Relaxed point defects in AgCdS3Ba3F3 (C222)

Each is one defect in a periodic cell, named by the atoms that it adds and removes. Nearby atoms may have rearranged, and its site needn't be the most stable one. Unless it was free, the lattice is the bulk crystal's, which may come from another functional.

O in place of one F atom (Ag6Ba18Cd6F17OS18, charge +1), loosely relaxed in r2SCAN:
66
Lattice="0 -5.937 9.3523 -8.961 -8.9055 0 8.961 -8.9055 0" pbc="T T T"
Cd -3.106 -11.863 0.002
Cd 3.128 -11.908 0.048
Ag -0.111 -5.931 0.005
Cd 3.163 -5.941 0
Ag -0.032 -11.878 0.076
Ag -0.183 -8.904 0.1
S 1.553 -10.422 1.54
S 1.539 -4.597 1.52
S 1.536 -16.412 1.55
S 4.477 -13.364 1.63
S -1.566 -13.32 1.576
S -4.462 -10.364 1.551
S 7.434 -10.328 1.589
S -1.623 -7.365 1.607
S 4.514 -7.436 1.589
Ba -7.426 -10.629 2.726
Ba -1.454 -16.264 3.005
Ba -4.475 -13.391 3.114
Ba 1.457 -13.37 3.133
Ba -1.535 -10.38 3.118
Ba 4.51 -10.377 3.148
Ba 1.475 -7.462 3.068
Ba -4.581 -7.382 3.119
Ba -1.499 -4.432 3.088
F 0.012 -20.676 4.616
F -2.958 -14.857 4.643
F -6.015 -11.891 4.593
F -2.796 -17.815 4.68
F 1.092 -17.806 4.683
O 2.586 -17.814 4.669
F 0.012 -14.949 4.744
F 5.94 -14.833 4.661
F -3.019 -11.889 4.696
F -0.022 -11.875 4.694
F 2.978 -11.856 4.682
F 6.004 -11.854 4.709
F -3.142 -8.903 4.673
F -0.036 -8.91 4.678
F 3 -8.903 4.675
F 2.977 -5.958 4.674
F -0.018 -5.933 4.653
F 2.944 -14.819 4.759
Ba -4.452 -16.339 6.205
Ba -7.502 -13.346 6.222
Ba 4.486 -13.325 6.242
Ba -4.581 -10.426 6.231
Ba -1.533 -7.43 6.232
Ba -1.5 -13.38 6.267
Ba 1.477 -10.355 6.286
Ba -1.454 -19.36 6.355
Ba 1.539 -16.081 6.634
S -4.49 -13.352 7.722
S -1.619 -10.445 7.741
S 1.537 -19.207 7.802
S -1.528 -16.39 7.759
S 4.502 -16.35 7.802
S 7.399 -13.399 7.771
S 1.534 -13.213 7.835
S 4.51 -10.373 7.763
S 1.552 -7.39 7.808
Cd -5.835 -14.813 9.303
Cd -3.159 -11.875 9.349
Ag -0.179 -8.909 9.256
Ag -0.027 -5.927 9.278
Ag 0.116 -20.779 9.351
Cd 5.859 -14.853 9.351

O in place of one F atom (Ag12Ba36Cd12F35OS36, charge -1), relaxed in r2SCAN:
132
Lattice="8.961 8.9055 -9.3523 -8.961 8.9055 -9.3523 8.961 8.9055 9.3523" pbc="T T T"
Ba 1.481 16.31 -15.63
F -2.966 14.841 -14.035
F 0.002 14.839 -14.03
F 2.969 14.84 -14.019
F 0.002 17.809 -14.027
F 2.953 17.811 -14.03
Ba 4.475 16.327 -12.463
Ba 4.501 22.241 -12.489
Ba 1.478 13.365 -12.422
Ba -1.479 16.31 -12.428
S 1.552 10.439 -10.933
S -1.559 13.318 -10.931
S 4.465 13.34 -10.923
S 7.376 16.255 -10.875
S 1.551 16.381 -10.921
S 4.467 19.286 -10.938
S 7.414 22.231 -10.914
Cd -3.134 11.893 -9.368
Ag 0.006 14.841 -9.354
Cd 5.868 20.755 -9.375
Ag 8.958 23.746 -9.351
Ag 0 8.905 -9.332
Cd 3.096 11.848 -9.33
Ag 0.01 11.873 -9.346
Cd 5.827 14.824 -9.338
Cd 3.12 17.812 -9.347
S -4.493 7.431 -7.768
S 7.413 7.475 -7.783
S -7.41 10.336 -7.784
S 4.496 10.38 -7.769
S -1.584 10.46 -7.83
S 1.55 13.325 -7.791
S 7.403 13.399 -7.774
S 1.555 19.238 -7.78
S 7.413 19.346 -7.772
S 4.5 22.247 -7.782
S 4.465 16.319 -7.75
Ba 7.484 10.406 -6.278
Ba -1.477 13.381 -6.291
Ba 10.441 13.351 -6.282
Ba 1.481 16.315 -6.276
Ba 7.486 16.34 -6.284
Ba 10.441 19.281 -6.283
Ba 7.486 22.27 -6.281
Ba 4.488 7.421 -6.242
Ba -1.42 7.488 -6.168
Ba 1.424 10.32 -6.167
Ba -4.486 10.389 -6.242
Ba 4.463 13.335 -6.217
Ba 4.49 19.296 -6.233
F 0.001 5.825 -4.673
F 2.987 5.924 -4.721
F -3.079 8.904 -4.674
O 0.001 8.905 -4.677
F 3.081 8.901 -4.675
F 6.011 8.906 -4.679
F -2.983 11.887 -4.721
F 5.995 11.873 -4.668
F 8.963 11.879 -4.679
F 11.93 11.872 -4.681
F 0.002 11.982 -4.675
F -2.975 14.849 -4.681
F 2.978 14.848 -4.669
F 5.985 14.841 -4.683
F 8.963 14.843 -4.675
F 11.94 14.84 -4.674
F 0.001 14.868 -4.678
F 0.001 17.809 -4.674
F 2.982 17.812 -4.678
F 5.992 17.81 -4.675
F 8.963 17.812 -4.678
F 11.935 17.809 -4.674
F 5.985 20.783 -4.673
F 8.963 20.775 -4.674
F 11.941 20.783 -4.681
F -2.984 5.926 -4.634
F 2.987 11.886 -4.636
Ba 1.423 7.489 -3.184
Ba -1.42 10.322 -3.185
Ba -1.478 4.43 -3.061
Ba 4.463 4.475 -3.136
Ba 4.488 10.388 -3.113
Ba 10.441 10.406 -3.075
Ba 1.48 13.379 -3.063
Ba 7.485 13.35 -3.072
Ba -1.479 16.313 -3.077
Ba 4.489 16.326 -3.12
Ba 10.44 16.339 -3.069
Ba 7.485 19.281 -3.069
Ba 13.435 19.294 -3.119
S 1.549 4.486 -1.561
S 4.496 7.43 -1.584
S 7.411 10.335 -1.572
S 4.5 13.374 -1.572
S 10.521 13.398 -1.581
S 7.412 16.275 -1.582
S 13.459 16.317 -1.602
S 1.556 16.383 -1.572
S 16.368 19.238 -1.572
S 4.465 19.303 -1.603
S 1.589 10.459 -1.523
Ag 0.001 0.001 -0.001
Ag 0.005 2.97 0.002
Ag 0.01 5.939 -0.007
Cd 3.096 5.961 -0.022
Ag 0.001 8.906 -0.021
Cd 5.843 8.906 0.005
Ag 8.961 8.907 0.002
Ag -0.005 11.873 -0.008
Cd 3.137 11.893 0.014
Ag 8.957 11.876 -0.002
Ag 8.954 14.844 0.007
Cd 12.097 14.822 -0.015
Cd 5.867 14.866 0.022
Cd 3.12 17.81 -0.005
Cd 14.804 17.809 -0.005
S 10.549 16.256 1.521
S 4.465 4.47 1.571
S 1.552 7.371 1.58
S 7.408 7.478 1.572
S 4.498 10.398 1.602
S 1.562 13.317 1.579
S 7.414 13.39 1.56
Ba 4.475 7.421 3.119
Ba 7.483 10.402 3.078
Ba 10.44 13.336 3.063
Ba 4.502 13.381 3.136
F 5.981 8.906 4.675
F 8.962 11.85 4.676
F 5.986 11.866 4.684
F 11.939 11.864 4.673
Ba 10.441 10.401 6.277
